Relaxed structures: P63/mmc WSe2(0001) on F-43m CdS(110)

10 cells of WSe2(0001) on 4 of CdS(110), with [1-100] along [001]; the film is strained by +2.6% and +0.5% in the plane and −0.4% along its normal. The learned potential PET-MAD placed the film on the substrate, for up to three pairs of terminations. DFT then relaxed up to 6 Å on each side of the interface, with the rest of the substrate held and the rest of the film rigid, and the same atoms of each slab alone.

The interface (44 Cd, 44 S, 80 Se and 40 W atoms), relaxed in r2SCAN+rVV10:
208
Lattice="0 5.862 0 -16.5803 0 0 0 0 60.48" pbc="T T F"
S -14.5 1.59 6.737
S -10.355 1.59 6.737
S -6.21 1.59 6.737
S -2.065 1.59 6.737
Cd -16.574 0.443 7.385
Cd -12.428 0.443 7.385
Cd -8.283 0.443 7.385
Cd -4.138 0.443 7.385
Cd -14.503 2.965 8.834
Cd -10.358 2.965 8.834
Cd -6.213 2.965 8.834
Cd -2.067 2.965 8.834
S -16.575 4.418 9.002
S -12.43 4.418 9.002
S -8.285 4.418 9.002
S -4.14 4.418 9.002
S -14.504 1.511 10.974
S -10.359 1.511 10.974
S -6.214 1.511 10.974
S -2.069 1.511 10.974
Cd -16.577 0.048 11.068
Cd -12.432 0.048 11.068
Cd -8.287 0.048 11.068
Cd -4.142 0.048 11.068
Cd -14.508 2.931 13.078
Cd -10.363 2.931 13.078
Cd -6.218 2.931 13.078
Cd -2.072 2.931 13.078
S -12.435 4.396 13.078
S -8.29 4.396 13.078
S -4.145 4.396 13.078
S 0 4.396 13.078
Cd -12.435 0 15.151
Cd -8.29 0 15.151
Cd -4.145 0 15.151
Cd 0 0 15.151
S -14.508 1.466 15.151
S -10.363 1.466 15.151
S -6.218 1.466 15.151
S -2.072 1.466 15.151
Cd -14.508 2.931 17.223
Cd -10.363 2.931 17.223
Cd -6.218 2.931 17.223
Cd -2.072 2.931 17.223
S -12.435 4.396 17.223
S -8.29 4.396 17.223
S -4.145 4.396 17.223
S 0 4.396 17.223
Cd -12.435 0 19.296
Cd -8.29 0 19.296
Cd -4.145 0 19.296
Cd 0 0 19.296
S -14.508 1.466 19.296
S -10.363 1.466 19.296
S -6.218 1.466 19.296
S -2.072 1.466 19.296
Cd -14.508 2.931 21.369
Cd -10.363 2.931 21.369
Cd -6.218 2.931 21.369
Cd -2.072 2.931 21.369
S -12.435 4.396 21.369
S -8.29 4.396 21.369
S -4.145 4.396 21.369
S 0 4.396 21.369
Cd -12.438 0.033 23.395
Cd -8.289 0.029 23.401
Cd -4.148 0.022 23.411
Cd -0.007 0.029 23.402
S -6.218 1.492 23.45
S -2.078 1.492 23.45
S -14.513 1.492 23.451
S -10.364 1.492 23.451
S -12.443 4.411 25.463
S -8.289 4.407 25.469
S -4.151 4.41 25.486
S -0.015 4.408 25.471
Cd -6.215 2.939 25.566
Cd -2.088 2.938 25.566
Cd -14.522 2.956 25.555
Cd -10.363 2.957 25.554
Cd -12.443 0.394 27.129
Cd -4.155 0.341 27.224
Cd -16.572 0.365 27.172
Cd -8.315 0.369 27.164
S -14.509 1.608 27.667
S -10.377 1.611 27.667
S -6.235 1.574 27.663
S -2.073 1.571 27.662
Se -14.048 0.076 30.734
Se -10.752 0.075 30.736
Se -7.445 0.091 30.716
Se -4.112 0.101 30.702
Se -0.776 0.093 30.713
Se -15.714 3.03 30.713
Se -12.4 3.017 30.714
Se -9.087 3.028 30.713
Se -5.77 3.047 30.711
Se -2.451 3.049 30.71
W -4.11 2.058 32.347
W -14.059 2.036 32.362
W -10.742 2.035 32.363
W -7.425 2.048 32.354
W -0.795 2.05 32.352
W -15.714 4.966 32.373
W -12.4 4.955 32.384
W -9.086 4.964 32.375
W -5.77 4.981 32.357
W -2.451 4.982 32.355
Se -14.06 0.091 34.021
Se -10.741 0.09 34.022
Se -7.424 0.101 34.008
Se -4.11 0.109 33.996
Se -0.797 0.103 34.005
Se -15.721 3.019 34.012
Se -12.401 3.007 34.019
Se -9.08 3.017 34.014
Se -5.766 3.035 34.003
Se -2.454 3.036 34.002
Se -14.057 2.044 37.223
Se -10.741 2.044 37.223
Se -7.425 2.044 37.223
Se -4.109 2.044 37.223
Se -0.793 2.044 37.223
Se -15.715 4.975 37.223
Se -12.399 4.975 37.223
Se -9.083 4.975 37.223
Se -5.767 4.975 37.223
Se -2.451 4.975 37.223
W -14.057 0.096 38.872
W -10.741 0.096 38.872
W -7.425 0.096 38.872
W -4.109 0.096 38.872
W -0.792 0.096 38.872
W -15.715 3.027 38.872
W -12.399 3.027 38.872
W -9.083 3.027 38.872
W -5.766 3.027 38.872
W -2.45 3.027 38.872
Se -14.057 2.044 40.522
Se -10.741 2.044 40.522
Se -7.425 2.044 40.522
Se -4.109 2.044 40.522
Se -0.793 2.044 40.522
Se -15.715 4.975 40.522
Se -12.399 4.975 40.522
Se -9.083 4.975 40.522
Se -5.767 4.975 40.522
Se -2.451 4.975 40.522
Se -14.056 0.099 43.735
Se -10.74 0.099 43.735
Se -7.424 0.099 43.735
Se -4.108 0.099 43.735
Se -0.792 0.099 43.735
Se -15.714 3.03 43.735
Se -12.398 3.03 43.735
Se -9.082 3.03 43.735
Se -5.766 3.03 43.735
Se -2.45 3.03 43.735
W -14.056 2.046 45.385
W -10.74 2.046 45.385
W -7.424 2.046 45.385
W -4.108 2.046 45.385
W -0.792 2.046 45.385
W -15.714 4.977 45.385
W -12.398 4.977 45.385
W -9.082 4.977 45.385
W -5.766 4.977 45.385
W -2.45 4.977 45.385
Se -14.057 0.098 47.035
Se -10.74 0.098 47.035
Se -7.424 0.098 47.035
Se -4.108 0.098 47.035
Se -0.792 0.098 47.035
Se -15.714 3.029 47.035
Se -12.399 3.029 47.035
Se -9.082 3.029 47.035
Se -5.766 3.029 47.035
Se -2.45 3.029 47.035
Se -14.049 2.02 50.363
Se -10.733 2.02 50.363
Se -7.417 2.02 50.363
Se -4.101 2.02 50.363
Se -0.785 2.02 50.363
Se -15.707 4.951 50.363
Se -12.391 4.951 50.363
Se -9.075 4.951 50.363
Se -5.759 4.951 50.363
Se -2.443 4.951 50.363
W -14.049 0.074 52.006
W -10.733 0.074 52.006
W -7.417 0.074 52.006
W -4.101 0.074 52.006
W -0.785 0.074 52.006
W -15.707 3.005 52.006
W -12.391 3.005 52.006
W -9.075 3.005 52.006
W -5.759 3.005 52.006
W -2.443 3.005 52.006
Se -14.046 2.021 53.652
Se -10.73 2.021 53.652
Se -7.414 2.021 53.652
Se -4.098 2.021 53.652
Se -0.782 2.021 53.652
Se -15.704 4.952 53.652
Se -12.388 4.952 53.652
Se -9.072 4.952 53.652
Se -5.756 4.952 53.652
Se -2.44 4.952 53.652

The strained slab of P63/mmc WSe2(0001) alone (80 Se and 40 W atoms), relaxed in r2SCAN+rVV10:
120
Lattice="0 5.862 0 -16.5803 0 0 0 0 38.4" pbc="T T F"
Se -14.06 0.09 7.678
Se -10.744 0.089 7.677
Se -7.427 0.09 7.678
Se -4.112 0.089 7.677
Se -0.796 0.089 7.678
Se -15.718 3.021 7.678
Se -12.402 3.022 7.677
Se -9.085 3.021 7.677
Se -5.769 3.02 7.678
Se -2.452 3.019 7.677
W -14.061 2.038 9.324
W -10.745 2.037 9.324
W -7.428 2.037 9.324
W -4.112 2.036 9.325
W -0.796 2.037 9.324
W -15.719 4.968 9.324
W -12.403 4.968 9.325
W -9.087 4.968 9.324
W -5.77 4.967 9.325
W -2.454 4.967 9.325
Se -14.061 0.09 10.969
Se -10.744 0.09 10.97
Se -7.428 0.09 10.969
Se -4.112 0.089 10.97
Se -0.796 0.09 10.969
Se -15.719 3.021 10.969
Se -12.402 3.021 10.969
Se -9.087 3.021 10.969
Se -5.77 3.02 10.97
Se -2.454 3.02 10.97
Se -14.07 1.981 14.294
Se -10.754 1.981 14.294
Se -7.438 1.981 14.294
Se -4.122 1.981 14.294
Se -0.806 1.981 14.294
Se -15.728 4.912 14.294
Se -12.412 4.912 14.294
Se -9.096 4.912 14.294
Se -5.78 4.912 14.294
Se -2.464 4.912 14.294
W -14.07 0.033 15.943
W -10.754 0.033 15.943
W -7.438 0.033 15.943
W -4.122 0.033 15.943
W -0.805 0.033 15.943
W -15.728 2.964 15.943
W -12.412 2.964 15.943
W -9.096 2.964 15.943
W -5.779 2.964 15.943
W -2.463 2.964 15.943
Se -14.07 1.981 17.593
Se -10.754 1.981 17.593
Se -7.438 1.981 17.593
Se -4.122 1.981 17.593
Se -0.806 1.981 17.593
Se -15.728 4.912 17.593
Se -12.412 4.912 17.593
Se -9.096 4.912 17.593
Se -5.78 4.912 17.593
Se -2.464 4.912 17.593
Se -14.069 0.036 20.806
Se -10.753 0.036 20.806
Se -7.437 0.036 20.806
Se -4.121 0.036 20.806
Se -0.805 0.036 20.806
Se -15.727 2.967 20.806
Se -12.411 2.967 20.806
Se -9.095 2.967 20.806
Se -5.779 2.967 20.806
Se -2.463 2.967 20.806
W -14.069 1.983 22.456
W -10.753 1.983 22.456
W -7.437 1.983 22.456
W -4.121 1.983 22.456
W -0.805 1.983 22.456
W -15.727 4.914 22.456
W -12.411 4.914 22.456
W -9.095 4.914 22.456
W -5.779 4.914 22.456
W -2.463 4.914 22.456
Se -14.069 0.035 24.106
Se -10.753 0.035 24.106
Se -7.437 0.035 24.106
Se -4.121 0.035 24.106
Se -0.805 0.035 24.106
Se -15.727 2.966 24.106
Se -12.412 2.966 24.106
Se -9.095 2.966 24.106
Se -5.779 2.966 24.106
Se -2.463 2.966 24.106
Se -14.062 1.957 27.434
Se -10.746 1.957 27.434
Se -7.43 1.957 27.434
Se -4.114 1.957 27.434
Se -0.798 1.957 27.434
Se -15.72 4.888 27.434
Se -12.404 4.888 27.434
Se -9.088 4.888 27.434
Se -5.772 4.888 27.434
Se -2.456 4.888 27.434
W -14.062 0.011 29.077
W -10.746 0.011 29.077
W -7.43 0.011 29.077
W -4.114 0.011 29.077
W -0.798 0.011 29.077
W -15.72 2.942 29.077
W -12.404 2.942 29.077
W -9.088 2.942 29.077
W -5.772 2.942 29.077
W -2.456 2.942 29.077
Se -14.059 1.958 30.723
Se -10.743 1.958 30.723
Se -7.427 1.958 30.723
Se -4.111 1.958 30.723
Se -0.795 1.958 30.723
Se -15.717 4.889 30.723
Se -12.401 4.889 30.723
Se -9.085 4.889 30.723
Se -5.769 4.889 30.723
Se -2.453 4.889 30.723
